Relaxed crystal structures

Tl4TeCl2 (I-42d), relaxed in r2SCAN+rVV10:
{"group": "I-42d", "cell": {"a": 9.509, "c": 9.775}, "sites": [["Tl", "16e", 0.071, 0.1715, 0.31], ["Te", "4a", 0, 0, 0], ["Cl", "8d", 0.3438, 0.25, 0.125]]}

Pb2TeCl2 (P-3m1), relaxed in r2SCAN+rVV10:
{"group": "P-3m1", "cell": {"a": 4.655, "c": 8.241}, "sites": [["Pb", "2d", "1/3", "2/3", 0.2276], ["Te", "1a", 0, 0, 0], ["Cl", "2d", "1/3", "2/3", 0.6288]]}

Pb2TeCl2 (Pnma), relaxed in r2SCAN+rVV10:
{"group": "Pbnm", "cell": {"a": 12.079, "b": 12.272, "c": 4.235}, "sites": [["Pb", "4c", 0.336, 0.9871, 0.25], ["Pb", "4c", 0.516, 0.3323, 0.25], ["Te", "4c", 0.5658, 0.8659, 0.25], ["Cl", "4c", 0.8846, 0.049, 0.25], ["Cl", "4c", 0.177, 0.1921, 0.25]]}

WTe4Cl6 (C2/c), relaxed in r2SCAN+rVV10:
{"group": "C2/c", "cell": {"a": 11.919, "b": 20.789, "c": 11.838, "beta": 116.7}, "sites": [["W", "8f", 0.2197, 0.1148, 0.1093], ["Te", "8f", 0.0312, 0.4161, 0.1425], ["Te", "8f", 0.0679, 0.2895, 0.4285], ["Te", "8f", 0.2086, 0.1484, 0.493], ["Te", "8f", 0.2184, 0.1154, 0.7267], ["Cl", "8f", 0.0659, 0.0557, 0.13], ["Cl", "8f", 0.0634, 0.1565, 0.9162], ["Cl", "8f", 0.1295, 0.4275, 0.7003], ["Cl", "8f", 0.1365, 0.3204, 0.9117], ["Cl", "8f", 0.1808, 0.2005, 0.2192], ["Cl", "8f", 0.242, 0.4689, 0.0008]]}

Rb2TeCl4 (I4/mmm), relaxed in r2SCAN+rVV10:
{"group": "I4/mmm", "cell": {"a": 7.384, "c": 8.446}, "sites": [["Rb", "4d", 0, 0.5, 0.25], ["Te", "2a", 0, 0, 0], ["Cl", "8h", 0.25, 0.25, 0]]}

K3TeCl (P21/m), relaxed in r2SCAN+rVV10:
{"group": "P2_1/m", "cell": {"a": 8.885, "b": 4.814, "c": 9.162, "beta": 97.31}, "sites": [["K", "2e", 0.0945, 0.25, 0.3187], ["K", "2e", 0.3187, 0.25, 0.9633], ["K", "2e", 0.6215, 0.25, 0.384], ["Te", "2e", 0.6433, 0.25, 0.7724], ["Cl", "2e", 0.1398, 0.25, 0.6575]]}

K3TeCl (Pnma), relaxed in r2SCAN+rVV10:
{"group": "Pbnm", "cell": {"a": 7.614, "b": 8.784, "c": 11.4}, "sites": [["Te", "4c", 0.9696, 0.0899, 0.25], ["Cl", "4b", 0.5, 0, 0], ["K", "4c", 0.1034, 0.4606, 0.25], ["K", "8d", 0.6738, 0.3118, 0.0568]]}
